Relaxed structures: NiAl3 with Ag on 4 of 8 Ni sites

The cell and atoms relaxed within their starting symmetry. The learned potential PET-MAD chose the sites of any additives.

The crystal (Ag2Al12Ni2), relaxed in r2SCAN:
{"group": "Pmc2_1", "cell": {"a": 7.736, "b": 5.004, "c": 6.556}, "sites": [["Ag", "2a", 0, 0.2058, 0.8704], ["Al", "2a", 0, 0.3068, 0.475], ["Al", "2b", 0.5, 0.168, 0.5037], ["Al", "4c", 0.2253, 0.0974, 0.1771], ["Al", "4c", 0.3141, 0.4076, 0.833], ["Ni", "2b", 0.5, 0.3086, 0.1307]]}
